Relaxed structures from a DFT study of these cases:
- (ethylcyclopentadienyl)(pyrrolyl)ruthenium adsorbed on a full inhibitor layer of (dimethylamino)trimethylsilane (bound by SiMe3(NMe2) + H* → SiC3H9* + C2H7N; 0.7 per nm²) on methylated amorphous SiO2 (a model of SiOCH), with 2.8 Si-CH3 and 1.4 OH per nm²
- the reaction O-H* + Ru(EtCp)(NC4H4) → O-Ru(EtCp)* + pyrrole (Ru(EtCp)(NC4H4) = (ethylcyclopentadienyl)(pyrrolyl)ruthenium) at a full inhibitor layer of (dimethylamino)trimethylsilane (bound by SiMe3(NMe2) + H* → SiC3H9* + C2H7N; 0.7 per nm²) on methylated amorphous SiO2 (a model of SiOCH), with 2.8 Si-CH3 and 1.4 OH per nm²
- the reaction O-[C3H9Si]* + Ru(EtCp)(NC4H4) → O-Ru(NC4H4)* + [C3H9Si]EtCp (Ru(EtCp)(NC4H4) = (ethylcyclopentadienyl)(pyrrolyl)ruthenium) at a full inhibitor layer of (dimethylamino)trimethylsilane (bound by SiMe3(NMe2) + H* → SiC3H9* + C2H7N; 0.7 per nm²) on methylated amorphous SiO2 (a model of SiOCH), with 2.8 Si-CH3 and 1.4 OH per nm²

They can include metastable forms and reference structures, such as a clean host or a free molecule. Learned potentials proposed many of the starting structures, and made any amorphous part.

A slab (C7H28O56Si30), relaxed in r2SCAN+rVV10 with the first 34 atoms held:
121
Lattice="12.0481 0 0 -0.1842 12.0409 0 0 0 27.5" pbc="T T F"
H 6.495 8.504 6
H 1.397 2.37 6.221
H 5.891 4.253 6.189
H 11.44 11.547 6.235
O 0.269 11.591 6.618
O 0.771 2.226 6.933
O 8.161 3.645 7.092
H 10.633 4.226 7.212
Si 6.606 3.958 7.436
Si 6.571 8.685 7.449
Si 0.771 0.764 7.654
O 7.192 10.182 7.743
H 2.94 4.14 7.884
Si 9.444 3.98 8.027
O 5.941 2.668 8.148
O 7.549 7.546 8.092
O 5.076 8.57 8.086
O 2.237 0.405 8.21
O 6.488 5.182 8.481
O 9.145 0.083 8.704
O 11.695 0.874 8.784
O 9.067 5.368 8.81
O 3.884 10.753 8.875
O 9.703 2.679 8.951
Si 7.654 6.183 8.968
Si 7.948 10.878 9
Si 3.326 0.06 9.347
Si 10.2 1.178 9.301
Si 4.285 9.267 9.312
O 8.806 9.659 9.647
O 2.968 8.441 9.835
O 6.863 11.426 10.101
O 5.329 9.28 10.562
O 2.308 11.819 10.685
Si 3.016 4.3 9.331
O 3.015 5.894 9.468
O 4.474 1.164 9.664
Si 5.369 2.514 9.671
O 4.384 3.744 9.991
O 1.802 3.607 10.156
O 7.303 6.467 10.514
Si 2.85 7.024 10.581
O 6.539 2.631 10.811
O 10.325 1.086 10.904
Si 9.203 9.482 11.211
O 1.41 6.789 11.293
O 11.729 3.255 11.548
O 10.683 10.029 11.468
O 4.135 7.033 11.584
Si 1.299 3.317 11.67
O 9.02 7.968 11.72
Si 7.093 11.466 11.715
Si 10.472 2.323 11.938
O 9.047 3.15 11.884
Si 7.673 7.093 11.949
Si 4.97 8.402 11.917
Si 7.58 2.411 12.04
Si 2.006 0.298 12.13
O 7.933 0.847 12.058
O 8.177 10.35 12.097
O 1.974 1.932 12.213
O 0.315 11.841 12.332
O 6.409 7.967 12.517
O 1.678 4.574 12.655
O 5.865 11.269 12.747
Si 1.154 6.123 12.757
Si 11.436 10.607 12.773
O 3.978 9.251 12.866
O 7.995 5.958 13.026
O 0.292 9.36 13.261
O 2.737 11.62 13.259
O 10.777 1.805 13.426
O 11.692 6.136 13.358
O 7.074 2.755 13.543
H 9.215 3.893 13.735
O 1.927 7.17 13.749
O 10.403 11.228 13.872
Si 3.357 10.283 13.952
Si 1.133 8.487 14.336
Si 5.964 11.248 14.414
Si 10.326 0.682 14.507
O 9.184 4.29 14.617
Si 8.496 5.774 14.566
H 7.069 9.115 14.675
O 8.773 0.992 14.812
H 8.274 10.391 14.754
O 6.223 0.727 14.94
Si 7.386 1.854 14.907
Si 11.284 6.512 14.929
O 9.692 6.829 14.943
O 2.265 9.502 14.875
O 4.526 10.719 14.95
C 7.265 10.121 15.051
H 2.293 1.236 15.247
H 1.335 2.717 15.235
H 6.243 5.408 15.441
O 0.045 7.885 15.369
C 7.09 6.037 15.717
H 6.768 7.079 15.656
O 11.167 0.817 15.849
H 11.372 4.223 15.803
C 1.746 1.938 15.881
H 0.847 5.092 16.088
C 11.806 5.181 16.084
H 7.21 10.096 16.142
H 2.475 2.408 16.546
C 7.273 2.756 16.5
H 6.344 3.321 16.577
H 8.114 3.42 16.674
H 1.185 10.839 16.676
H 7.357 5.832 16.754
Si 0.407 1.076 16.85
H 11.495 5.422 17.102
H 7.26 1.996 17.285
C 0.812 11.473 17.482
H 11.381 3.041 17.922
H 0.009 10.935 17.991
H 1.63 11.605 18.195
C 11.834 2.111 18.268
H 11.082 1.562 18.839
H 0.599 2.37 18.951

A slab (C18H41NO56RuSi30), relaxed in r2SCAN+rVV10 with the first 34 atoms held:
147
Lattice="12.0481 0 0 -0.1842 12.0409 0 0 0 30" pbc="T T F"
H 6.495 8.504 6
H 1.397 2.37 6.221
H 5.891 4.253 6.189
H 11.44 11.547 6.236
O 0.269 11.591 6.618
O 0.771 2.226 6.933
O 8.161 3.645 7.092
H 10.633 4.226 7.212
Si 6.606 3.958 7.436
Si 6.571 8.685 7.449
Si 0.771 0.764 7.654
O 7.192 10.182 7.744
H 2.94 4.14 7.884
Si 9.444 3.98 8.027
O 5.941 2.668 8.148
O 7.549 7.546 8.092
O 5.076 8.57 8.086
O 2.237 0.405 8.21
O 6.488 5.182 8.481
O 9.145 0.083 8.704
O 11.695 0.874 8.784
O 9.067 5.368 8.81
O 3.884 10.753 8.875
O 9.703 2.679 8.951
Si 7.654 6.183 8.968
Si 7.948 10.878 9.001
Si 3.326 0.06 9.346
Si 10.2 1.178 9.301
Si 4.285 9.267 9.312
O 8.806 9.659 9.647
O 2.968 8.441 9.835
O 6.863 11.426 10.101
O 5.329 9.28 10.562
O 2.308 11.819 10.685
Si 3.014 4.297 9.33
O 3.017 5.893 9.464
O 4.475 1.162 9.663
Si 5.366 2.515 9.668
O 4.381 3.743 9.991
O 1.798 3.601 10.147
O 7.301 6.463 10.514
Si 2.847 7.022 10.576
O 6.543 2.636 10.797
O 10.326 1.09 10.905
Si 9.196 9.486 11.217
O 1.401 6.786 11.277
O 11.728 3.255 11.543
O 10.67 10.031 11.5
O 4.129 7.032 11.584
Si 1.298 3.31 11.663
O 9.018 7.969 11.717
Si 7.092 11.478 11.715
Si 10.471 2.325 11.944
O 9.046 3.158 11.884
Si 7.677 7.09 11.945
Si 4.973 8.395 11.913
O 7.942 0.855 12.04
Si 7.581 2.418 12.026
Si 1.995 0.291 12.129
O 8.156 10.344 12.101
O 1.973 1.925 12.202
O 0.304 11.838 12.332
O 6.41 7.957 12.516
O 1.688 4.571 12.639
Si 1.15 6.113 12.739
Si 11.415 10.624 12.807
O 5.863 11.314 12.756
O 4.004 9.256 12.869
O 8.006 5.959 13.024
O 11.69 6.115 13.345
O 0.267 9.379 13.32
O 2.719 11.6 13.259
O 10.771 1.827 13.434
O 7.037 2.757 13.517
H 9.228 3.895 13.747
O 1.92 7.163 13.726
O 10.387 11.258 13.895
Si 3.356 10.272 13.95
Si 1.134 8.47 14.344
Si 5.95 11.28 14.418
Si 10.328 0.725 14.552
O 9.149 4.282 14.629
Si 8.495 5.779 14.566
H 7.104 9.163 14.556
O 8.74 1.012 14.777
Si 7.371 1.885 14.89
Si 11.296 6.465 14.924
O 2.296 9.457 14.873
H 8.261 10.45 14.874
O 6.208 0.75 14.982
H 2.986 1.664 15.032
O 9.708 6.81 14.951
C 7.237 10.127 15.05
O 4.513 10.745 14.953
H 1.241 1.96 15.178
H 2.4 3.271 15.443
H 6.202 5.545 15.404
O 0.064 7.831 15.381
C 2.22 2.204 15.596
H 11.461 4.135 15.726
C 7.09 6.101 15.707
H 6.846 7.165 15.668
H 0.693 11.267 15.771
O 11.174 0.905 15.872
H 0.857 5.086 16.119
C 11.815 5.112 16.056
H 7.079 9.982 16.122
C 7.267 2.836 16.459
H 6.421 3.521 16.453
H 8.177 3.396 16.659
H 7.326 5.851 16.742
C 0.822 11.232 16.843
H 2.9 11.601 16.911
H 11.436 5.293 17.065
H 7.973 12.04 17.101
H 7.096 2.128 17.273
Si 2.315 1.749 17.402
H 11.786 9.387 17.383
C 2.011 11.888 17.503
H 4.781 1.675 17.551
Ru 10.816 11.865 17.557
C 0.344 10.231 17.687
H 4.183 3.319 17.758
C 8.691 11.915 17.894
C 4.003 2.274 18.028
H 0 2.456 17.963
H 9.065 9.675 17.97
C 9.296 10.672 18.315
C 0.984 2.579 18.422
H 1.183 3.65 18.505
H 9.348 1.943 18.598
C 9.487 0.875 18.674
C 2.085 11.203 18.837
C 1.116 10.264 18.921
H 4.121 2.189 19.109
H 0.948 2.168 19.435
N 10.169 10.87 19.375
H 4.082 11.606 19.423
C 10.424 0.192 19.536
H 0.916 9.624 19.768
C 3.089 11.548 19.886
H 3.075 0.523 20.25
H 11.069 0.624 20.287
H 3.333 9.57 20.739
C 3.12 10.589 21.067
H 2.161 10.576 21.588
H 3.886 10.882 21.785

A slab (C8H23NO56RuSi29), relaxed in r2SCAN+rVV10 with the first 34 atoms held:
118
Lattice="12.0481 0 0 -0.1842 12.0409 0 0 0 30" pbc="T T F"
H 6.495 8.504 6
H 1.397 2.37 6.221
H 5.891 4.253 6.189
H 11.44 11.547 6.235
O 0.269 11.591 6.618
O 0.771 2.226 6.933
O 8.161 3.645 7.092
H 10.633 4.226 7.212
Si 6.606 3.958 7.436
Si 6.571 8.685 7.449
Si 0.771 0.764 7.654
O 7.192 10.182 7.744
H 2.94 4.14 7.884
Si 9.444 3.98 8.027
O 5.941 2.668 8.148
O 7.549 7.546 8.092
O 5.076 8.57 8.086
O 2.237 0.405 8.21
O 6.488 5.182 8.481
O 9.145 0.083 8.704
O 11.695 0.874 8.784
O 9.067 5.368 8.81
O 3.884 10.753 8.875
O 9.703 2.679 8.951
Si 7.654 6.183 8.968
Si 7.948 10.878 9.001
Si 3.326 0.06 9.346
Si 10.2 1.178 9.301
Si 4.285 9.267 9.312
O 8.806 9.659 9.647
O 2.968 8.441 9.835
O 6.863 11.426 10.101
O 5.329 9.28 10.562
O 2.308 11.819 10.685
Si 3.019 4.301 9.331
O 3.021 5.895 9.467
O 4.471 1.163 9.657
Si 5.364 2.51 9.667
O 4.387 3.744 9.991
O 1.804 3.607 10.152
O 7.309 6.459 10.518
Si 2.848 7.024 10.579
O 6.53 2.596 10.81
O 10.328 1.093 10.905
Si 9.206 9.479 11.21
O 1.4 6.791 11.277
O 11.73 3.265 11.543
O 10.682 10.037 11.47
O 4.132 7.033 11.585
Si 1.303 3.324 11.669
O 9.025 7.965 11.716
Si 7.098 11.466 11.714
O 9.025 3.172 11.81
Si 10.45 2.359 11.907
Si 4.969 8.401 11.919
Si 7.587 2.407 12.026
Si 7.68 7.088 11.953
Si 2.008 0.301 12.133
O 7.949 0.839 12.097
O 8.172 10.34 12.093
O 1.974 1.937 12.211
O 0.311 11.857 12.343
O 6.411 7.959 12.515
O 1.684 4.587 12.644
Si 1.148 6.134 12.748
O 5.86 11.262 12.73
Si 11.405 10.643 12.783
O 3.979 9.25 12.869
O 8.015 5.964 13.04
O 0.222 9.397 13.337
O 2.742 11.619 13.254
O 10.673 1.887 13.424
O 11.691 6.126 13.36
O 7.101 2.77 13.528
O 1.909 7.205 13.72
O 10.326 11.312 13.812
H 9.248 3.885 13.883
Si 3.355 10.284 13.956
Si 1.115 8.503 14.355
Si 5.969 11.246 14.393
Si 10.336 0.746 14.513
Si 8.478 5.812 14.597
H 7.138 9.144 14.648
O 9.085 4.297 14.739
H 8.302 10.454 14.749
O 6.243 0.728 14.896
Si 7.315 1.931 14.941
Si 11.3 6.482 14.942
O 2.261 9.51 14.877
O 4.541 10.713 14.942
O 9.713 6.824 14.955
C 7.296 10.152 15.033
O 8.795 1.139 15.067
H 6.175 5.65 15.421
O 0.066 7.846 15.398
H 11.428 4.153 15.747
C 7.074 6.19 15.718
H 6.855 7.258 15.666
O 11.15 0.829 15.877
H 0.862 5.063 16.092
C 11.819 5.119 16.063
H 7.229 10.124 16.123
H 6.005 3.493 16.233
C 6.915 2.92 16.426
H 7.708 3.6 16.719
H 7.295 5.95 16.759
H 11.475 5.313 17.082
Ru 9.66 0.905 17.189
H 6.716 2.226 17.244
H 8.166 10.798 18.497
N 8.13 0.879 18.708
C 8.666 11.74 18.665
C 9.063 1.87 18.931
C 10.066 11.962 18.935
H 8.759 2.904 19.002
H 10.845 11.216 18.958
C 10.39 1.324 19.105
H 11.297 1.876 19.294
